Relaxed structures: amorphous Co73B21Ta6

A learned potential made each cell by melting and quenching, and DFT then relaxed it at 0 K.

A cell of the glass, with its volume free (21 B, 73 Co and 6 Ta atoms), relaxed in r2SCAN:
100
Lattice="10.0277 0 0 0 10.0277 0 0 0 10.0277" pbc="T T T"
B 6.327 0.672 0.024
Co 4.303 0.088 0.071
Co 5.26 2.306 0.169
B 8.003 8.125 0.152
Co 3.028 2.824 0.48
Co 8.055 0.063 0.699
Co 4.844 4.849 0.819
Co 1.118 4.959 0.835
Co 7.293 4.345 0.985
Co 6.316 8.317 1.342
Co 0.346 0.132 1.539
Co 2.753 8.938 1.459
B 9.064 1.688 1.605
Co 0.924 2.594 1.552
B 5.171 6.664 1.601
Co 0.808 7.573 1.603
Co 7.034 2.084 1.669
Co 3.165 6.504 1.659
Co 8.704 8.181 2.123
Co 2.847 4.244 2.32
Co 9.258 5.695 2.252
Ta 5.259 0.168 2.358
Co 2.739 1.115 2.353
Co 4.712 2.916 2.392
Co 6.934 6.175 2.424
Co 8.901 3.464 2.568
B 1.437 5.95 2.594
B 2.252 7.683 3.185
Co 4.897 5.143 3.403
Co 4.688 7.583 3.407
Ta 8.001 0.55 3.475
B 6.131 1.949 3.485
B 1.918 2.636 3.459
Co 1.012 9.328 3.49
Co 6.942 3.824 3.636
Co 0.88 4.332 3.621
Co 0.054 1.783 3.742
Co 6.922 8.297 3.749
B 8.454 6.887 3.839
Co 0.426 6.876 4.043
Co 3.369 9.345 3.966
Co 2.775 6.004 4.138
Co 4.263 1.468 4.314
B 5.16 3.233 4.415
B 8.47 2.718 4.748
Co 9.102 8.716 4.725
Co 2.038 1.145 4.824
Co 3.138 3.618 4.795
Co 8.95 4.808 4.799
Co 6.839 6.114 4.812
Co 5.575 9.732 5.05
B 0.371 0.186 5.272
B 5.733 7.724 5.336
Co 6.52 1.995 5.403
Co 4.392 6.182 5.691
Ta 1.932 8.257 5.771
Ta 0.618 3.098 5.936
Co 5.814 4.363 5.947
Co 1.292 5.568 5.879
Co 8.784 1.056 6.009
Co 9.005 6.789 6.061
B 4.553 2.385 6.169
Co 3.636 0.251 6.359
B 2.791 2.178 6.387
Co 7.326 8.907 6.363
B 7.746 5.222 6.466
Co 8.026 3.261 6.696
Co 9.761 8.959 6.931
Co 4.633 8.237 6.972
Co 6.485 6.767 7.131
Co 3.301 4.031 7.171
Co 5.954 0.67 7.41
Ta 1.16 0.843 7.52
Co 3.001 6.553 7.511
Co 5.726 2.951 7.722
Co 9.662 4.82 7.666
Co 0.649 6.998 7.782
B 9.407 2.484 7.922
B 1.623 5.053 7.87
Co 8.291 0.242 8.218
Co 5.046 5.358 8.231
Co 8.346 7.541 8.25
B 4.393 9.737 8.214
Co 3.611 1.717 8.3
Co 2.524 8.96 8.389
Co 7.489 4.858 8.454
Co 1.333 3.187 8.766
B 4.255 3.617 9.038
Co 6.419 8.915 8.98
Co 7.531 2.317 9.178
Co 2.92 5.068 9.445
B 6.043 3.993 9.45
Ta 4.356 7.505 9.55
Co 0.017 8.883 9.521
Co 9.763 1.484 9.669
Co 1.783 7.083 9.686
Co 9.309 3.874 9.92
Co 6.679 6.474 9.911
Co 1.974 0.791 10.011
Co 9.274 6.347 9.998

A cell of the glass, with its volume free (21 B, 73 Co and 6 Ta atoms), relaxed in r2SCAN:
100
Lattice="10.0224 0 0 0 10.0224 0 0 0 10.0224" pbc="T T T"
Co 6.374 4.996 0.047
Co 3.897 4.67 0.064
Co 6.261 1.173 0.23
Co 1.399 5.072 0.162
Co 3.704 1.484 0.325
B 4.94 6.482 0.336
B 8.126 9.351 0.297
Co 2.919 9.169 0.446
B 7.778 6.363 0.648
Co 0.041 9.364 0.836
Co 7.632 3.083 0.897
B 6.438 9.278 0.966
Co 2.108 3.004 1.181
Co 3.075 6.65 1.157
Co 9.923 6.592 1.302
Co 9.966 1.863 1.492
Co 5.091 3.102 1.468
B 1.485 7.847 1.456
Co 5.036 8.029 1.677
Co 7.908 7.952 1.849
Co 0.098 4.244 1.984
Co 5.041 0.387 2.143
Co 7.744 0.493 2.056
Co 1.972 0.661 2.052
Co 7.799 5.16 2.192
Co 5.178 5.544 2.159
B 6.44 1.969 2.518
Co 2.824 8.626 2.71
B 6.494 9.019 2.942
Ta 3.043 4.556 2.994
Co 0.279 8.549 2.957
Co 3.598 2.106 3.054
Co 8.416 2.869 3.06
B 3.919 6.939 3.056
Co 1.594 6.51 3.211
Co 9.644 0.792 3.451
Co 1.248 2.518 3.51
Co 5.993 3.725 3.594
Co 9.226 6.528 3.577
B 3.488 0.127 4.013
Ta 6.674 6.789 4.047
Co 4.806 8.672 4.005
Co 8.237 8.932 4.027
Co 0.348 4.555 4.32
Co 1.536 9.911 4.326
Co 7.49 1.213 4.421
Co 5.215 1.236 4.525
Co 7.918 4.574 4.551
Co 4.466 5.911 4.626
B 6.45 9.093 4.963
Co 4.331 3.508 5.194
B 0.824 6.239 5.202
Ta 2.761 7.712 5.185
B 0.817 1.458 5.28
Co 0.028 8.168 5.348
Co 2.826 1.655 5.424
Co 9.244 2.731 5.414
B 1.365 3.181 5.52
Co 9.3 0.28 5.786
Co 2.4 5.052 5.797
Co 8.901 6.118 5.926
Co 6.693 2.894 5.987
Co 4.173 9.784 6.159
Co 6.156 5.276 6.256
Co 5.364 7.757 6.259
Co 7.804 8.259 6.413
Co 6.581 0.387 6.48
B 8.054 4.325 6.591
B 3.982 6.193 6.608
Co 1.738 9.651 6.585
B 2.628 3.188 6.781
Co 4.801 1.941 6.98
Co 1.059 6.984 7.089
Co 0.885 1.885 7.266
Ta 0.282 4.425 7.309
Co 4.271 4.268 7.445
Co 8.449 1.723 7.456
B 9.171 7.209 7.547
Co 3.222 7.929 7.691
B 6.481 7.82 7.901
Co 3.017 1.048 8.002
Co 7.563 6.006 8.045
Ta 9.824 9.476 8.117
B 6.544 1.451 8.254
Co 2.617 5.72 8.321
Co 5.065 6.374 8.32
Co 7.486 3.537 8.421
Co 7.329 9.555 8.545
B 2.118 9.35 8.601
Co 2.451 3.216 8.844
B 0.21 6.22 8.813
Ta 4.86 9.478 8.884
Co 5.284 2.936 9.076
Co 0.081 3.056 9.476
Co 1.388 7.637 9.489
Co 8.86 7.594 9.476
Co 1.351 1.036 9.693
Co 8.653 1.234 9.714
Co 8.907 5.003 9.791
Co 6.496 7.593 9.846

A cell of the glass, with its volume free (21 B, 73 Co and 6 Ta atoms), relaxed in r2SCAN:
100
Lattice="10.039 0 0 0 10.039 0 0 0 10.039" pbc="T T T"
Co 8.776 7.078 0.048
B 8.865 5.064 0.083
Ta 6.165 7.803 0.157
Co 8.032 1.589 0.363
B 9.112 3.184 0.644
Co 5.211 5.162 0.712
Co 3.432 0.767 0.935
Ta 0.983 6.401 0.914
Co 7.215 3.844 0.953
Co 3.65 6.73 0.966
Co 4.399 3.017 1.145
Co 2.201 8.729 1.086
Ta 9.797 9.655 1.145
Co 0.642 2.018 1.27
B 6.307 2.036 1.315
B 8.041 8.213 1.498
Co 2.492 4.424 1.583
Co 7.298 6.019 1.575
Co 6.976 9.983 1.746
Co 9.458 4.629 1.979
Co 4.662 8.858 1.955
B 1.728 0.432 2.104
B 5.265 6.761 2.293
Co 5.062 1.178 2.636
Co 9.248 7.027 2.64
Ta 8.292 2.149 2.794
Co 2.762 2.185 2.907
Co 2.806 7.349 2.943
Co 5.846 3.497 3.047
B 7.668 4.455 2.954
Co 6.795 7.84 2.995
Co 4.158 5.263 3.134
Co 0.719 3.307 3.311
Co 0.939 8.696 3.262
Co 8.618 9.289 3.428
Co 1.273 5.753 3.494
B 2.526 4.143 3.645
Co 3.034 9.86 3.62
Co 0.502 0.941 3.767
Co 6.534 5.788 3.935
Co 6.114 9.683 3.994
Co 4.587 7.694 4.217
Co 9.168 5.09 4.298
B 4.026 1.44 4.394
B 0.184 7.259 4.394
Co 3.902 3.399 4.843
Co 5.953 1.777 4.901
Co 7.388 3.636 4.906
B 5.315 4.72 4.948
Co 8.243 0.968 5.008
Co 8.324 7.099 4.985
Co 2.202 7.939 5.228
B 1.557 9.844 5.161
Co 9.61 2.906 5.253
Co 3.152 5.795 5.295
Co 1.554 4.05 5.444
B 7.837 8.995 5.381
Co 2.387 1.547 5.671
Co 9.891 8.879 5.666
Co 6.237 7.821 5.773
Co 4.329 9.887 5.8
Co 0.557 6.222 6.046
B 6.447 9.895 5.969
B 4.34 1.932 6.217
Co 6.731 5.573 6.33
Co 0.188 1.072 6.464
Co 5.662 3.472 6.6
Co 8.824 4.775 6.677
Co 4.084 7.789 6.713
Co 7.931 2.434 6.913
Co 4.416 5.324 7.072
Co 8.13 0.001 7.167
Co 1.99 9.47 7.196
Co 5.922 1.183 7.316
Co 3.133 3.324 7.31
B 1.903 4.997 7.26
Co 0.627 3.329 7.53
Co 2.117 6.994 7.591
Ta 8.469 7.528 7.585
B 6.111 6.947 7.703
B 1.779 1.628 7.763
B 9.958 9.506 7.801
Co 5.912 8.962 7.934
Co 3.724 0.988 8.057
Co 0.078 5.693 8.474
B 7.401 1.183 8.61
Co 9.723 1.396 8.753
Co 8.449 3.557 8.8
Co 4.44 6.777 8.782
Co 7.047 5.531 8.93
Ta 5.73 3.059 9.047
Co 0.633 8.203 9.072
Co 2.76 5.087 9.175
Co 1.692 0.375 9.441
Co 3.808 9.024 9.361
B 2.525 7.459 9.5
Co 8.007 9.362 9.453
Co 2.597 2.651 9.578
Co 5.664 0.592 9.858
Co 0.727 3.946 9.907

A cell of the glass, with its volume free (21 B, 73 Co and 6 Ta atoms), relaxed in r2SCAN:
100
Lattice="10.0198 0 0 0 10.0198 0 0 0 10.0198" pbc="T T T"
Co 2.258 0.402 0.033
Co 3.386 3.874 0.059
Co 7.708 9.692 0.132
Co 8.814 1.827 0.24
B 5.259 3.174 0.161
Co 5.456 5.564 0.274
Co 0.092 8.961 0.332
Co 1.222 2.594 0.467
Co 7.126 3.669 0.607
B 8.628 7.764 0.783
Co 4.15 1.616 0.876
B 1.705 4.788 0.866
Co 2.084 8.125 0.884
Co 5.52 9.774 0.907
B 0.42 0.798 1.02
Co 0.445 6.386 1.098
Co 7.854 5.937 1.205
Ta 9.459 4.068 1.559
Co 4.424 7.547 1.681
Co 6.818 7.945 1.79
B 2.55 3.591 1.886
Co 5.049 3.733 2.089
Co 3.478 5.522 2.064
Co 3.374 9.583 2.058
Ta 7.068 1.786 2.181
B 5.858 5.816 2.201
B 10.008 7.974 2.198
Co 8.616 9.567 2.292
Co 2.291 1.608 2.389
Co 9.793 1.844 2.589
Co 1.014 9.714 2.674
Co 7.243 4.359 2.928
Co 1.376 5.103 3.009
B 1.203 3.163 3.12
Co 1.845 7.408 3.128
Co 4.583 1.441 3.171
Co 9.159 6.252 3.308
B 5.678 7.268 3.383
Co 5.301 9.216 3.424
B 7.11 6.304 3.471
Co 3.223 3.533 3.797
Co 7.61 8.322 4.034
Co 5.021 5.387 4.05
Co 3.805 7.551 4.139
B 2.925 5.61 4.219
Co 9.977 8.26 4.3
Co 9.133 0.481 4.435
Co 6.758 0.623 4.38
Co 8.185 2.62 4.435
Co 9.818 4.052 4.373
Co 3.037 10.011 4.426
Co 1.305 1.884 4.634
Ta 5.74 3.018 4.654
B 1.061 9.855 4.777
B 4.868 0.616 5.06
Co 7.688 5.082 5.126
Co 0.915 6.272 5.119
Co 6.178 7.059 5.514
Co 3.604 2.065 5.905
Ta 1.872 4.044 5.89
Co 2.07 8.36 5.908
B 7.846 1.379 5.979
Co 3.625 6.334 6.079
Co 8.655 7.186 6.052
Co 4.717 8.826 6.105
Co 7.395 9.305 6.224
Co 5.461 4.936 6.36
Co 9.813 9.515 6.456
Co 1.668 0.757 6.591
Co 9.797 2.36 6.63
Co 5.855 1.148 6.745
Co 7.388 3.273 6.691
Co 9.545 4.852 6.723
B 5.12 3.024 6.945
B 0.377 7.61 6.884
Co 1.724 6.258 7.399
B 7.055 7.687 7.391
Co 7.354 5.67 7.453
Co 3.566 0.066 7.591
B 3.311 7.861 7.552
Co 3.581 4.377 7.694
Co 8.104 1.067 7.957
Co 5.133 6.949 7.959
Co 2.079 2.375 8.163
Co 8.762 8.721 8.272
Co 6.048 9.352 8.343
Co 1.524 8.595 8.371
Co 5.964 3.944 8.511
Co 4.313 2.066 8.55
Co 0.331 0.695 8.662
B 0.101 2.682 8.737
Co 8.526 3.756 8.669
Ta 9.54 6.419 8.845
Co 1.142 4.458 8.885
B 7.336 5.293 9.41
Co 7.143 7.3 9.372
Co 3.882 8.794 9.438
Co 6.41 1.561 9.466
Ta 3.021 6.358 9.504
B 5.331 7.596 9.957
